Relaxed point defects in SrNb2Se4 (Pbcm)

Each is one defect in a periodic cell, named by the atoms that it adds and removes. Nearby atoms may have rearranged, and its site needn't be the most stable one. Unless it was free, the lattice is the bulk crystal's, which may come from another functional.

Sr in place of one Nb atom (Nb31Se64Sr17, charge -3), relaxed in r2SCAN+rVV10:
112
Lattice="0 0 -14.0731 12.2124 0 -7.0366 0 -15.4817 0" pbc="T T T"
Se 9.224 -5.545 -19.355
Sr 11.049 -15.477 -19.317
Nb 11.068 -11.645 -19.34
Se 9.168 -9.946 -19.338
Se 12.194 -13.244 -17.589
Nb 8.148 -11.602 -17.604
Se 12.19 -9.977 -17.602
Se 6.124 -5.525 -17.588
Nb 10.179 -3.878 -17.59
Se 6.131 -2.221 -17.596
Nb 5.112 -11.591 -15.921
Sr 7.219 -15.413 -15.819
Se 9.201 -13.265 -15.831
Nb 11.157 -11.591 -15.834
Se 9.092 -9.93 -15.822
Sr 5.01 -7.75 -15.835
Sr 11.097 -7.753 -15.847
Se 9.129 -5.529 -15.832
Nb 7.163 -3.858 -15.832
Se 3.115 -2.198 -15.828
Se 9.22 -2.197 -15.835
Se 12.186 -13.276 -14.088
Se 6.063 -13.241 -14.083
Sr 2.057 -11.612 -14.078
Nb 8.134 -11.614 -14.077
Se 6.065 -9.985 -14.066
Se 12.187 -9.952 -14.064
Se 6.129 -5.523 -14.076
Nb 4.071 -3.872 -14.073
Nb 10.18 -3.872 -14.073
Se 0.022 -2.216 -14.058
Se 6.13 -2.223 -14.073
Sr 1.153 -7.847 -12.369
Sr 5.011 -15.476 -12.313
Sr 11.095 -15.474 -12.303
Se 9.089 -13.298 -12.328
Nb 11.156 -11.638 -12.321
Se 9.202 -9.962 -12.319
Sr 7.22 -7.814 -12.332
Se 3.114 -5.546 -12.321
Se 9.22 -5.548 -12.313
Nb 1.056 -3.895 -12.319
Nb 7.164 -3.887 -12.313
Se 3.024 -2.221 -12.319
Se 9.13 -2.216 -12.319
Nb 5.109 -11.633 -12.232
Se 3.063 -13.389 -12.093
Se 3.224 -9.825 -12.085
Se 12.193 -9.983 -10.565
Se 0.024 -5.536 -10.561
Se 6.13 -5.523 -10.554
Nb 4.07 -3.875 -10.558
Nb 10.181 -3.867 -10.556
Se 0.023 -2.228 -10.567
Se 6.126 -2.219 -10.561
Se 6.122 -13.287 -10.512
Se 12.186 -13.253 -10.55
Nb 8.146 -11.622 -10.549
Se 6.145 -9.962 -10.522
Nb 2.064 -11.61 -10.445
Sr 7.232 -15.452 -8.767
Sr 1.149 -15.415 -8.843
Se 9.166 -13.274 -8.806
Nb 5.062 -11.594 -8.782
Nb 11.074 -11.583 -8.816
Se 9.044 -9.924 -8.808
Sr 11.049 -7.75 -8.833
Sr 4.956 -7.747 -8.843
Se 3.012 -5.523 -8.799
Se 9.12 -5.513 -8.799
Nb 1.046 -3.86 -8.796
Nb 7.154 -3.849 -8.793
Se 3.11 -2.204 -8.801
Se 9.225 -2.199 -8.796
Se 3.118 -13.278 -8.731
Se 2.991 -9.926 -8.732
Se 11.994 -13.376 -7.058
Se 6.114 -5.527 -7.057
Se 6.09 -13.273 -7.042
Nb 2.044 -11.615 -7.041
Nb 8.131 -11.612 -7.037
Se 6.09 -9.951 -7.037
Se 11.992 -9.85 -7.019
Se 0.02 -5.534 -7.039
Nb 4.063 -3.872 -7.037
Nb 10.182 -3.872 -7.037
Se 0.02 -2.211 -7.037
Se 6.115 -2.217 -7.019
Se 2.994 -13.298 -5.343
Se 9.041 -13.306 -5.267
Nb 5.067 -11.631 -5.3
Se 3.115 -9.955 -5.344
Sr 7.232 -7.773 -5.313
Se 3.11 -5.54 -5.275
Nb 1.047 -3.884 -5.276
Nb 7.154 -3.896 -5.279
Se 3.014 -2.221 -5.279
Se 9.12 -2.232 -5.279
Sr 4.959 -15.477 -5.231
Sr 1.152 -7.812 -5.24
Se 6.145 -13.262 -3.553
Nb 2.057 -11.618 -3.635
Se 6.124 -9.938 -3.563
Se 0.024 -5.517 -3.51
Nb 4.07 -3.869 -3.514
Se 0.026 -2.208 -3.517
Se 3.224 -13.402 -1.985
Se 3.061 -9.835 -1.984
Se 3.023 -5.524 -1.758
Nb 1.056 -3.85 -1.753
Sr 1.153 -15.378 -1.713
Se 0.021 -5.529 -0.019

Sr in place of one Nb atom (Nb31Se64Sr17, charge -2, atomic moments summing to 0.7 μB), loosely relaxed in r2SCAN+rVV10:
112
Lattice="0 0 -14.0731 12.2124 0 -7.0366 0 -15.4817 0" pbc="T T T"
Se 9.224 -5.546 -19.355
Nb 11.044 -11.644 -19.346
Se 9.151 -9.948 -19.335
Sr 11.048 -0.014 -19.324
Se 12.202 -13.24 -17.596
Nb 8.146 -11.606 -17.598
Se 12.198 -9.981 -17.609
Se 6.124 -5.521 -17.588
Nb 10.179 -3.878 -17.591
Se 6.131 -2.222 -17.595
Nb 5.115 -11.594 -15.917
Sr 7.221 -15.426 -15.819
Se 9.201 -13.262 -15.829
Nb 11.162 -11.591 -15.837
Se 9.095 -9.937 -15.822
Sr 5.012 -7.735 -15.839
Sr 11.094 -7.741 -15.845
Se 9.126 -5.528 -15.833
Nb 7.162 -3.856 -15.831
Se 3.115 -2.198 -15.829
Se 9.222 -2.198 -15.836
Se 12.185 -13.273 -14.087
Se 6.066 -13.245 -14.085
Sr 2.063 -11.615 -14.119
Nb 8.133 -11.613 -14.075
Se 6.067 -9.979 -14.07
Se 12.186 -9.954 -14.063
Se 6.128 -5.52 -14.077
Nb 4.071 -3.871 -14.073
Nb 10.179 -3.873 -14.074
Se 0.021 -2.217 -14.061
Se 6.128 -2.222 -14.071
Sr 1.157 -7.833 -12.375
Se 9.09 -13.295 -12.326
Nb 11.157 -11.637 -12.318
Se 9.201 -9.962 -12.318
Sr 7.224 -7.801 -12.332
Se 3.116 -5.544 -12.321
Se 9.221 -5.547 -12.314
Nb 1.055 -3.894 -12.32
Nb 7.162 -3.887 -12.314
Se 3.021 -2.22 -12.319
Se 9.127 -2.219 -12.319
Sr 5.008 -0.004 -12.311
Sr 11.09 -0.003 -12.304
Nb 5.119 -11.631 -12.236
Se 3.072 -13.354 -12.087
Se 3.218 -9.852 -12.08
Se 12.187 -13.258 -10.553
Se 12.196 -9.978 -10.567
Se 0.025 -5.536 -10.562
Se 6.13 -5.521 -10.554
Nb 4.069 -3.874 -10.559
Nb 10.18 -3.868 -10.556
Se 0.022 -2.228 -10.566
Se 6.126 -2.219 -10.562
Se 6.125 -13.285 -10.512
Nb 8.146 -11.621 -10.549
Se 6.146 -9.96 -10.52
Nb 2.091 -11.605 -10.426
Sr 7.233 -15.463 -8.769
Sr 1.145 -15.432 -8.828
Se 9.163 -13.273 -8.809
Nb 5.068 -11.595 -8.777
Nb 11.074 -11.584 -8.829
Se 9.045 -9.925 -8.808
Sr 4.965 -7.733 -8.838
Sr 11.046 -7.74 -8.835
Se 3.012 -5.523 -8.8
Se 9.117 -5.512 -8.799
Nb 1.047 -3.86 -8.797
Nb 7.154 -3.847 -8.793
Se 3.111 -2.203 -8.801
Se 9.226 -2.199 -8.796
Se 3.119 -13.277 -8.715
Se 3.001 -9.925 -8.712
Se 11.981 -13.364 -7.06
Se 6.114 -5.523 -7.057
Se 6.09 -13.277 -7.039
Nb 2.039 -11.615 -7.031
Nb 8.128 -11.614 -7.038
Se 6.091 -9.951 -7.034
Se 11.983 -9.864 -7.018
Se 0.02 -5.533 -7.04
Nb 4.063 -3.871 -7.037
Nb 10.181 -3.872 -7.037
Se 0.019 -2.215 -7.036
Se 6.114 -2.217 -7.02
Se 2.996 -13.297 -5.337
Se 9.033 -13.31 -5.265
Nb 5.069 -11.631 -5.299
Se 3.114 -9.957 -5.336
Sr 7.222 -7.757 -5.31
Se 3.113 -5.539 -5.275
Nb 1.048 -3.886 -5.277
Nb 7.153 -3.895 -5.28
Se 3.011 -2.222 -5.28
Se 9.117 -2.233 -5.28
Sr 1.153 -7.8 -5.242
Sr 4.956 -0.007 -5.227
Se 6.145 -13.264 -3.552
Nb 2.052 -11.621 -3.629
Se 6.126 -9.941 -3.562
Se 0.023 -5.517 -3.511
Nb 4.069 -3.868 -3.514
Se 0.026 -2.21 -3.518
Se 3.228 -13.41 -1.996
Se 3.073 -9.835 -1.993
Se 3.021 -5.523 -1.759
Nb 1.056 -3.85 -1.755
Sr 1.151 -15.394 -1.72
Se 0.02 -5.529 -0.02

Sr in place of one Se atom (Nb32Se63Sr17, charge +2), relaxed in r2SCAN+rVV10:
112
Lattice="0 0 -14.0731 12.2124 0 -7.0366 0 -15.4817 0" pbc="T T T"
Se 12.199 -9.843 -21.098
Nb 11.247 -11.573 -19.445
Se 9.24 -9.967 -19.31
Se 9.231 -5.507 -19.341
Sr 10.107 -15.46 -17.74
Nb 8.177 -11.688 -17.62
Se 6.119 -10.024 -17.574
Se 12.169 -9.976 -17.581
Se 12.202 -5.467 -17.567
Nb 10.162 -3.807 -17.598
Se 6.132 -2.176 -17.599
Nb 11.176 -11.678 -15.854
Sr 4.958 -7.708 -15.858
Se 9.108 -5.469 -15.85
Se 9.157 -13.34 -15.79
Nb 5.017 -11.642 -15.813
Se 9.114 -10.031 -15.843
Sr 11.034 -7.712 -15.798
Nb 7.123 -3.828 -15.824
Se 9.158 -2.146 -15.809
Sr 6.988 -15.459 -15.676
Se 2.935 -13.294 -15.69
Se 3.097 -2.168 -15.741
Se 12.206 -13.323 -14.053
Nb 8.129 -11.64 -14.055
Se 6.089 -9.976 -14.087
Se 12.183 -10.028 -14.066
Se 0.028 -5.502 -14.084
Se 6.105 -5.533 -14.092
Nb 4.051 -3.873 -14.054
Nb 10.17 -3.841 -14.078
Se 6.042 -13.249 -14.006
Nb 1.961 -11.489 -14.037
Se 6.088 -2.242 -14.008
Sr 0.64 -14.687 -13.643
Se 9.066 -13.285 -12.27
Se 2.984 -13.223 -12.319
Nb 11.17 -11.682 -12.284
Nb 5.061 -11.585 -12.286
Se 9.223 -9.985 -12.325
Se 3.106 -9.894 -12.292
Sr 7.252 -7.77 -12.331
Sr 1.102 -7.722 -12.257
Se 9.235 -5.553 -12.349
Se 3.085 -5.522 -12.304
Nb 1.022 -3.854 -12.322
Nb 7.144 -3.922 -12.309
Se 2.992 -2.197 -12.317
Se 9.078 -2.246 -12.307
Sr 10.949 -0.04 -12.308
Sr 4.963 -0.027 -12.198
Se 0.047 -13.321 -10.678
Nb 2.034 -11.583 -10.556
Se 12.209 -9.976 -10.568
Se 6.103 -5.549 -10.556
Nb 4.067 -3.863 -10.559
Nb 10.173 -3.891 -10.574
Se 6.144 -2.239 -10.557
Se 0.02 -2.147 -10.592
Se 6.105 -13.222 -10.521
Nb 8.171 -11.588 -10.53
Se 6.118 -9.923 -10.541
Se 12.178 -2.199 -10.548
Se 12.181 -13.308 -10.413
Sr 1.253 -15.442 -8.757
Sr 7.354 -15.443 -8.845
Se 3.136 -13.232 -8.813
Se 9.291 -13.213 -8.75
Nb 5.078 -11.553 -8.788
Se 2.976 -9.938 -8.757
Se 9.152 -9.895 -8.8
Sr 4.956 -7.696 -8.771
Sr 11.134 -7.666 -8.841
Se 2.995 -5.492 -8.795
Se 9.129 -5.547 -8.81
Nb 7.172 -3.886 -8.818
Nb 1.046 -3.797 -8.801
Se 3.15 -2.186 -8.812
Se 9.23 -2.235 -8.822
Nb 11.23 -11.525 -8.714
Se 6.156 -13.221 -7.082
Se 0.025 -5.473 -7.054
Nb 4.093 -3.853 -7.053
Nb 10.187 -3.873 -7.057
Se 6.175 -2.238 -7.097
Nb 2.04 -11.652 -7.027
Nb 8.2 -11.567 -7.045
Se 6.107 -9.941 -6.998
Se 6.135 -5.52 -7.032
Se 0.004 -2.163 -7.039
Se 12.192 -2.181 -7.04
Se 9.23 -13.283 -5.42
Se 9.152 -2.192 -5.36
Sr 5.207 -0.037 -5.44
Se 3.041 -13.332 -5.271
Nb 5.089 -11.656 -5.269
Sr 1.173 -7.753 -5.324
Se 3.12 -5.482 -5.272
Nb 7.168 -3.86 -5.281
Nb 1.053 -3.831 -5.286
Se 3.065 -2.161 -5.324
Se 3.094 -10.02 -5.25
Sr 7.271 -7.748 -5.248
Se 6.08 -13.318 -3.511
Nb 2.023 -11.658 -3.477
Se 0.051 -5.494 -3.544
Se 6.105 -5.479 -3.518
Nb 4.062 -3.813 -3.499
Sr 2.043 -0.075 -3.386
Se 2.99 -9.945 -1.762
Se 3.003 -5.491 -1.771
Nb 1.038 -3.818 -1.753

Sr in place of one Se atom (Nb32Se63Sr17, charge -2), relaxed in r2SCAN+rVV10:
112
Lattice="0 0 -14.0731 12.2124 0 -7.0366 0 -15.4817 0" pbc="T T T"
Nb 11.232 -11.593 -19.356
Se 9.219 -9.926 -19.352
Sr 11.284 -7.686 -19.35
Sr 11.071 0.001 -19.363
Se 6.149 -13.255 -17.587
Se 12.162 -13.284 -17.585
Nb 8.187 -11.579 -17.572
Se 6.11 -9.96 -17.577
Se 6.141 -5.508 -17.594
Nb 10.209 -3.89 -17.6
Se 6.157 -2.195 -17.591
Se 3.158 -13.32 -15.868
Se 9.257 -2.202 -15.854
Sr 7.277 -15.44 -15.817
Se 9.227 -13.22 -15.804
Nb 5.076 -11.609 -15.82
Nb 11.204 -11.56 -15.842
Se 3.041 -9.941 -15.764
Se 9.128 -9.891 -15.816
Sr 5.014 -7.709 -15.849
Se 9.158 -5.543 -15.841
Nb 7.193 -3.858 -15.833
Se 3.15 -2.203 -15.806
Sr 11.171 -7.731 -15.66
Se 6.108 -13.289 -14.067
Nb 2.122 -11.703 -14.094
Nb 8.131 -11.57 -14.061
Se 0.148 -9.906 -14.058
Se 6.162 -5.546 -14.088
Nb 4.088 -3.924 -14.063
Nb 10.202 -3.865 -14.082
Se 0.045 -2.235 -14.055
Se 6.137 -2.243 -14.071
Se 5.972 -9.944 -14.008
Sr 11.094 -15.467 -12.315
Se 2.951 -13.379 -12.305
Se 9.102 -13.245 -12.309
Nb 4.947 -11.708 -12.327
Nb 11.195 -11.624 -12.312
Se 9.239 -9.937 -12.313
Sr 7.284 -7.779 -12.32
Se 3.099 -5.664 -12.32
Se 9.267 -5.548 -12.323
Nb 1.071 -3.945 -12.32
Nb 7.184 -3.907 -12.321
Se 3.027 -2.28 -12.324
Se 9.139 -2.215 -12.326
Sr 4.971 -0.042 -12.32
Sr 3.001 -8.976 -12.155
Se 6.104 -13.282 -10.571
Nb 8.121 -11.565 -10.571
Se 0.141 -9.924 -10.573
Se 5.949 -9.922 -10.638
Se 6.159 -5.545 -10.552
Nb 4.083 -3.923 -10.577
Nb 10.205 -3.863 -10.561
Se 0.045 -2.236 -10.592
Se 6.135 -2.24 -10.577
Nb 2.084 -11.755 -10.488
Se 0.069 -5.55 -10.509
Sr 11.145 -7.727 -8.976
Se 3.027 -9.933 -8.884
Sr 1.151 -15.438 -8.847
Sr 7.279 -15.436 -8.838
Se 9.226 -13.21 -8.824
Nb 5.057 -11.612 -8.825
Nb 11.2 -11.553 -8.795
Se 9.12 -9.889 -8.815
Se 3.035 -5.526 -8.782
Se 9.153 -5.535 -8.813
Nb 7.193 -3.851 -8.809
Nb 1.08 -3.845 -8.799
Se 3.143 -2.2 -8.839
Se 9.256 -2.197 -8.797
Se 3.174 -13.35 -8.727
Sr 5.021 -7.698 -8.75
Se 12.198 -13.258 -7.052
Se 6.151 -13.25 -7.054
Nb 2.099 -11.613 -7.055
Nb 8.182 -11.575 -7.064
Se 6.101 -9.965 -7.061
Nb 10.207 -3.888 -7.056
Nb 4.096 -3.843 -7.053
Se 6.156 -2.195 -7.054
Se 0.018 -13.25 -7.05
Se 0.047 -9.968 -7.007
Se 0.068 -5.49 -7.017
Se 6.146 -5.498 -7.047
Se 0.038 -2.191 -7.045
Sr 5.03 -15.475 -5.289
Se 3.029 -13.274 -5.273
Se 9.138 -13.222 -5.286
Nb 5.101 -11.628 -5.283
Se 3.146 -9.958 -5.277
Sr 1.222 -7.761 -5.285
Sr 7.142 -7.785 -5.292
Se 3.155 -5.507 -5.287
Se 9.182 -5.544 -5.292
Nb 7.166 -3.865 -5.283
Nb 1.095 -3.846 -5.284
Se 3.054 -2.178 -5.287
Se 9.152 -2.235 -5.29
Se 0.016 -13.249 -3.501
Nb 2.093 -11.611 -3.505
Se 0.048 -9.959 -3.546
Se 0.07 -5.491 -3.55
Nb 4.096 -3.845 -3.519
Se 0.043 -2.19 -3.525
Se 3.039 -5.526 -1.793
Nb 1.086 -3.845 -1.77
Sr 1.162 -15.443 -1.728
Se 0.069 -5.553 -0.063

Sr in place of one Se atom (Nb32Se63Sr17, charge +1, atomic moments summing to 0.8 μB), relaxed in r2SCAN+rVV10:
112
Lattice="0 0 -14.0731 12.2124 0 -7.0366 0 -15.4817 0" pbc="T T T"
Nb 11.193 -11.578 -19.478
Se 9.234 -5.505 -19.351
Se 9.225 -9.956 -19.306
Sr 10.129 -15.449 -17.761
Nb 8.171 -11.684 -17.616
Se 6.122 -10.015 -17.577
Se 12.167 -9.98 -17.588
Se 6.112 -5.484 -17.593
Se 12.203 -5.476 -17.568
Nb 10.165 -3.814 -17.598
Se 6.134 -2.18 -17.597
Nb 11.177 -11.678 -15.852
Se 9.161 -13.344 -15.793
Nb 5.031 -11.63 -15.816
Se 9.116 -10.033 -15.834
Sr 4.971 -7.713 -15.85
Sr 11.05 -7.734 -15.802
Se 9.118 -5.477 -15.849
Nb 7.131 -3.833 -15.824
Se 9.166 -2.147 -15.814
Sr 7.001 -15.453 -15.677
Se 2.966 -13.283 -15.693
Se 3.11 -2.179 -15.739
Se 12.205 -13.334 -14.053
Nb 8.133 -11.647 -14.05
Se 6.097 -9.975 -14.078
Se 12.181 -10.036 -14.056
Se 0.016 -9.855 -14.06
Se 0.031 -5.501 -14.083
Se 6.119 -5.539 -14.088
Nb 4.06 -3.885 -14.051
Nb 10.176 -3.842 -14.079
Se 0.004 -2.151 -14.061
Se 6.043 -13.25 -14.008
Nb 2.059 -11.455 -14.022
Se 6.092 -2.244 -14.009
Sr 0.451 -14.431 -13.896
Se 9.067 -13.296 -12.264
Se 2.965 -13.236 -12.326
Nb 11.173 -11.694 -12.271
Nb 5.053 -11.589 -12.284
Se 9.228 -9.999 -12.316
Sr 7.265 -7.784 -12.323
Sr 1.101 -7.744 -12.257
Se 9.241 -5.551 -12.344
Se 3.088 -5.536 -12.303
Nb 1.026 -3.859 -12.321
Nb 7.152 -3.922 -12.309
Se 3.005 -2.224 -12.306
Se 9.085 -2.24 -12.311
Sr 10.963 -0.033 -12.298
Se 3.137 -9.86 -12.243
Sr 4.93 -0.015 -12.215
Se 0.038 -13.312 -10.699
Nb 2.039 -11.58 -10.559
Se 6.117 -5.555 -10.554
Nb 4.073 -3.878 -10.555
Nb 10.179 -3.882 -10.573
Se 0.025 -2.162 -10.588
Se 6.139 -2.24 -10.564
Se 6.096 -13.23 -10.524
Nb 8.167 -11.599 -10.52
Se 12.205 -9.99 -10.55
Se 6.123 -9.933 -10.538
Se 12.19 -2.194 -10.543
Se 12.172 -13.322 -10.367
Sr 7.33 -15.44 -8.854
Sr 1.247 -15.434 -8.787
Se 3.132 -13.237 -8.815
Nb 5.071 -11.557 -8.786
Se 2.971 -9.943 -8.75
Se 9.13 -9.888 -8.796
Sr 4.951 -7.71 -8.784
Sr 11.137 -7.688 -8.827
Se 2.996 -5.502 -8.789
Se 9.143 -5.536 -8.807
Nb 7.177 -3.882 -8.819
Nb 1.045 -3.808 -8.796
Se 3.146 -2.194 -8.814
Se 9.233 -2.223 -8.821
Se 9.267 -13.23 -8.726
Nb 11.177 -11.527 -8.669
Se 6.142 -13.224 -7.08
Nb 4.092 -3.858 -7.051
Nb 10.204 -3.858 -7.056
Se 6.172 -2.238 -7.097
Nb 2.036 -11.66 -7.024
Nb 8.174 -11.561 -7.039
Se 6.087 -9.935 -6.997
Se 0.025 -5.482 -7.046
Se 6.137 -5.521 -7.039
Se 0.01 -2.164 -7.039
Se 9.19 -13.292 -5.42
Se 9.155 -2.193 -5.357
Sr 5.213 -0.032 -5.433
Se 3.042 -13.339 -5.268
Nb 5.085 -11.656 -5.266
Se 3.088 -10.026 -5.252
Sr 1.163 -7.772 -5.299
Sr 7.265 -7.75 -5.259
Se 3.118 -5.49 -5.271
Nb 7.17 -3.861 -5.284
Nb 1.055 -3.833 -5.282
Se 3.068 -2.163 -5.319
Se 6.081 -13.316 -3.506
Nb 2.024 -11.661 -3.479
Se 0.051 -5.491 -3.532
Nb 4.066 -3.821 -3.499
Sr 2.065 -0.068 -3.368
Se 3.009 -9.924 -1.802
Se 3.004 -5.497 -1.769
Nb 1.042 -3.812 -1.742

Sr in place of one Se atom (Nb32Se63Sr17, charge -1, atomic moments summing to 0.7 μB), loosely relaxed in r2SCAN+rVV10:
112
Lattice="0 0 -14.0731 12.2124 0 -7.0366 0 -15.4817 0" pbc="T T T"
Sr 11.079 -15.478 -19.361
Nb 11.236 -11.59 -19.354
Se 9.223 -9.919 -19.353
Se 9.181 -5.548 -19.359
Sr 11.296 -7.684 -19.346
Se 6.15 -13.252 -17.586
Se 12.158 -13.279 -17.58
Nb 8.186 -11.575 -17.575
Se 6.11 -9.965 -17.581
Se 6.14 -5.504 -17.594
Nb 10.212 -3.896 -17.588
Se 6.157 -2.198 -17.59
Se 3.152 -13.311 -15.868
Sr 5.014 -7.711 -15.868
Sr 7.278 -15.438 -15.811
Se 9.222 -13.214 -15.807
Nb 5.07 -11.604 -15.827
Nb 11.198 -11.557 -15.839
Se 3.038 -9.936 -15.769
Se 9.125 -9.889 -15.819
Se 9.155 -5.542 -15.833
Nb 7.191 -3.86 -15.835
Se 3.147 -2.207 -15.807
Se 9.255 -2.207 -15.849
Sr 11.162 -7.731 -15.647
Se 6.109 -13.278 -14.069
Nb 2.12 -11.698 -14.094
Nb 8.137 -11.565 -14.062
Se 0.145 -9.902 -14.06
Se 6.161 -5.548 -14.089
Nb 4.085 -3.929 -14.065
Nb 10.205 -3.867 -14.08
Se 0.047 -2.244 -14.054
Se 6.135 -2.248 -14.068
Se 5.979 -9.933 -14.017
Sr 11.093 -15.466 -12.315
Se 2.953 -13.37 -12.303
Se 9.103 -13.241 -12.312
Nb 4.949 -11.686 -12.329
Nb 11.196 -11.624 -12.313
Se 9.244 -9.936 -12.314
Sr 7.299 -7.782 -12.323
Se 3.096 -5.667 -12.321
Se 9.267 -5.546 -12.322
Nb 1.069 -3.952 -12.319
Nb 7.185 -3.909 -12.32
Se 3.029 -2.288 -12.324
Se 9.14 -2.219 -12.324
Sr 4.97 -0.035 -12.321
Sr 3.01 -9.014 -12.177
Se 6.103 -13.273 -10.571
Nb 8.132 -11.564 -10.573
Se 0.141 -9.922 -10.573
Se 5.966 -9.914 -10.628
Se 6.157 -5.549 -10.554
Nb 4.082 -3.927 -10.576
Nb 10.207 -3.865 -10.563
Se 0.047 -2.243 -10.591
Se 6.134 -2.246 -10.577
Nb 2.077 -11.75 -10.489
Se 0.07 -5.554 -10.503
Sr 11.153 -7.727 -8.992
Se 3.023 -9.934 -8.877
Sr 1.154 -15.438 -8.841
Sr 7.275 -15.434 -8.842
Se 9.223 -13.21 -8.823
Nb 5.052 -11.607 -8.823
Nb 11.196 -11.552 -8.797
Se 9.119 -9.885 -8.815
Se 3.036 -5.525 -8.781
Se 9.154 -5.536 -8.815
Nb 7.188 -3.858 -8.806
Nb 1.08 -3.849 -8.794
Se 3.144 -2.205 -8.84
Se 9.253 -2.205 -8.796
Se 3.168 -13.341 -8.727
Sr 5.012 -7.703 -8.743
Se 12.196 -13.253 -7.052
Se 0.015 -13.248 -7.051
Se 6.149 -13.246 -7.058
Nb 2.095 -11.613 -7.051
Nb 8.182 -11.572 -7.066
Se 6.101 -9.966 -7.058
Nb 10.208 -3.893 -7.052
Nb 4.096 -3.844 -7.052
Se 6.157 -2.198 -7.054
Se 0.047 -9.967 -7.006
Se 0.069 -5.492 -7.014
Se 6.143 -5.499 -7.045
Se 0.039 -2.191 -7.044
Sr 5.028 -15.471 -5.288
Se 3.027 -13.275 -5.273
Se 9.142 -13.216 -5.288
Nb 5.101 -11.63 -5.283
Se 3.15 -9.96 -5.279
Sr 1.232 -7.766 -5.284
Sr 7.135 -7.789 -5.285
Se 3.156 -5.506 -5.287
Nb 7.161 -3.866 -5.281
Nb 1.095 -3.845 -5.284
Se 3.056 -2.18 -5.288
Se 9.158 -2.243 -5.284
Se 0.069 -5.491 -3.555
Se 0.014 -13.246 -3.5
Nb 2.091 -11.609 -3.51
Se 0.05 -9.963 -3.548
Nb 4.097 -3.846 -3.52
Se 0.044 -2.193 -3.524
Se 3.039 -5.527 -1.795
Nb 1.083 -3.851 -1.772
Sr 1.161 -15.441 -1.729
Se 0.066 -5.556 -0.066

Nb in place of one Sr atom (Nb33Se64Sr15, charge +1, atomic moments summing to 1.6 μB), loosely relaxed in r2SCAN+rVV10:
112
Lattice="0 0 -14.0731 12.2124 0 -7.0366 0 -15.4817 0" pbc="T T T"
Se 12.205 -9.98 -21.099
Nb 11.156 -11.644 -19.356
Se 9.194 -9.972 -19.352
Se 9.234 -5.536 -19.356
Sr 11.073 -0.036 -19.353
Se 12.177 -13.273 -17.58
Nb 8.138 -11.623 -17.593
Se 12.206 -9.981 -17.607
Se 6.141 -5.511 -17.572
Nb 10.184 -3.858 -17.598
Se 6.129 -2.219 -17.6
Sr 11.069 -7.706 -15.868
Se 9.189 -13.271 -15.833
Nb 5.04 -11.624 -15.822
Nb 11.151 -11.6 -15.835
Se 9.081 -9.959 -15.82
Sr 4.973 -7.715 -15.828
Se 9.115 -5.5 -15.839
Nb 7.155 -3.821 -15.809
Se 3.132 -2.192 -15.849
Se 9.234 -2.191 -15.83
Sr 7.215 -0.002 -15.794
Se 12.189 -13.262 -14.083
Nb 2.046 -11.658 -14.08
Nb 8.127 -11.646 -14.061
Se 12.183 -9.963 -14.073
Se 0.045 -5.49 -14.061
Se 6.124 -5.502 -14.08
Nb 10.183 -3.87 -14.076
Nb 4.086 -3.834 -14.069
Se 0.031 -2.202 -14.075
Se 6.057 -13.341 -14.05
Se 6.07 -10.001 -14.05
Se 6.102 -2.157 -13.995
Nb 4.97 -15.172 -12.309
Se 2.989 -13.387 -12.316
Se 9.101 -13.303 -12.315
Nb 5.032 -11.679 -12.319
Nb 11.154 -11.636 -12.318
Se 3.081 -10.017 -12.315
Se 9.176 -9.988 -12.314
Sr 7.24 -7.754 -12.317
Sr 1.174 -7.747 -12.317
Se 3.135 -5.491 -12.319
Se 9.231 -5.539 -12.318
Nb 7.162 -3.878 -12.316
Nb 1.104 -3.82 -12.315
Se 9.128 -2.226 -12.32
Se 3.144 -2.089 -12.32
Sr 11.089 -0.043 -12.317
Se 6.055 -13.338 -10.583
Nb 2.046 -11.657 -10.555
Nb 8.127 -11.645 -10.573
Se 6.071 -10.001 -10.582
Se 12.183 -9.961 -10.559
Se 0.044 -5.49 -10.575
Se 6.124 -5.501 -10.556
Nb 10.185 -3.869 -10.556
Nb 4.086 -3.834 -10.564
Se 0.03 -2.203 -10.56
Se 6.103 -2.156 -10.641
Se 12.188 -13.263 -10.549
Sr 1.139 -15.471 -8.801
Se 3.087 -13.279 -8.776
Se 9.189 -13.272 -8.797
Nb 5.041 -11.624 -8.813
Nb 11.151 -11.599 -8.802
Se 2.991 -9.963 -8.812
Se 9.08 -9.957 -8.812
Sr 4.974 -7.714 -8.804
Sr 11.07 -7.706 -8.764
Se 3.028 -5.507 -8.817
Se 9.116 -5.499 -8.799
Nb 1.067 -3.842 -8.8
Nb 7.155 -3.82 -8.823
Se 3.133 -2.192 -8.789
Se 9.235 -2.19 -8.806
Sr 7.214 -0.002 -8.843
Se 12.178 -13.273 -7.052
Se 0.027 -5.526 -7.061
Se 6.143 -5.512 -7.064
Se 6.087 -13.275 -7.048
Nb 2.032 -11.616 -7.043
Nb 8.137 -11.622 -7.044
Se 6.079 -9.979 -7.041
Nb 4.078 -3.874 -7.042
Nb 10.186 -3.857 -7.036
Se 0.031 -2.228 -7.029
Se 6.129 -2.219 -7.035
Se 2.982 -13.282 -5.278
Se 9.088 -13.288 -5.28
Nb 5.051 -11.642 -5.282
Se 3.09 -9.97 -5.278
Sr 1.128 -7.761 -5.281
Sr 7.233 -7.76 -5.28
Se 3.132 -5.551 -5.282
Nb 1.061 -3.904 -5.279
Nb 7.165 -3.888 -5.278
Se 3.017 -2.236 -5.284
Se 9.117 -2.219 -5.283
Sr 4.965 -0.038 -5.279
Se 6.086 -13.274 -3.51
Nb 2.03 -11.615 -3.52
Se 6.079 -9.98 -3.517
Se 0.026 -5.526 -3.502
Nb 4.077 -3.874 -3.519
Se 0.032 -2.227 -3.535
Sr 1.138 -15.471 -1.762
Se 3.086 -13.28 -1.78
Nb 1.067 -3.841 -1.759
Se 2.989 -9.963 -1.746
Se 3.027 -5.507 -1.75
